Relaxed structures: Fm-3m Al(110) on Fm-3m Co2FeGa(110)

2 cells of Al(110) on 1 of Co2FeGa(110), with [001] along [1-10]; the film is strained by +0.5% and +0.5% in the plane and −0.1% along its normal. The learned potential PET-MAD placed the film on the substrate, for up to three pairs of terminations. DFT then relaxed up to 6 Å on each side of the interface, with the rest of the substrate held and the rest of the film rigid, and the same atoms of each slab alone.

The interface (Al18Co12Fe6Ga6), relaxed in r2SCAN+rVV10:
42
Lattice="3.9973 0 0 0 5.653 0 0 0 36" pbc="T T F"
Ga 1.999 0 6.502
Co 0 1.413 6.502
Fe 1.999 2.827 6.502
Co 0 4.24 6.502
Fe 0 0 8.501
Co 1.999 1.413 8.501
Ga 0 2.827 8.501
Co 1.999 4.24 8.501
Ga 1.999 0 10.499
Co 0 1.413 10.499
Fe 1.999 2.827 10.499
Co 0 4.24 10.499
Fe 0 0 12.495
Co 1.999 1.413 12.507
Ga 0 2.827 12.5
Co 1.999 4.24 12.507
Ga 2 0.001 14.496
Co 0.001 1.407 14.529
Fe 2 2.827 14.471
Co 0.001 4.247 14.529
Fe 0.001 0.001 16.518
Co 2 1.427 16.506
Ga 0.001 2.827 16.507
Co 2 4.228 16.506
Al 2.001 0.002 18.429
Al 2.001 2.828 18.466
Al 0.002 1.409 19.781
Al 0.002 4.248 19.78
Al 2.001 0.002 21.222
Al 2.001 2.829 21.233
Al 0.002 1.416 22.628
Al 0.002 4.241 22.628
Al 2.001 0.002 24.109
Al 2.001 2.829 24.109
Al 0.001 1.413 25.542
Al 0.001 4.239 25.542
Al 2.001 2.824 26.908
Al 2.001 5.65 26.908
Al 0.002 1.403 28.375
Al 0.002 4.23 28.375
Al 2.001 2.815 29.68
Al 2.001 5.641 29.68

The strained slab of Fm-3m Al(110) alone (Al18), relaxed in r2SCAN+rVV10:
18
Lattice="3.9973 0 0 0 5.653 0 0 0 25.6" pbc="T T F"
Al 2.008 0.007 7.151
Al 2.008 2.833 7.151
Al 0.009 1.42 8.44
Al 0.009 4.247 8.44
Al 2.008 0.008 9.921
Al 2.008 2.835 9.921
Al 0.009 1.422 11.315
Al 0.009 4.249 11.315
Al 2.008 0.011 12.794
Al 2.008 2.838 12.794
Al 0.008 1.421 14.227
Al 0.008 4.248 14.227
Al 2.007 0.006 15.593
Al 2.007 2.833 15.593
Al 0.009 1.412 17.06
Al 0.009 4.239 17.06
Al 2.007 2.824 18.365
Al 2.007 5.65 18.365
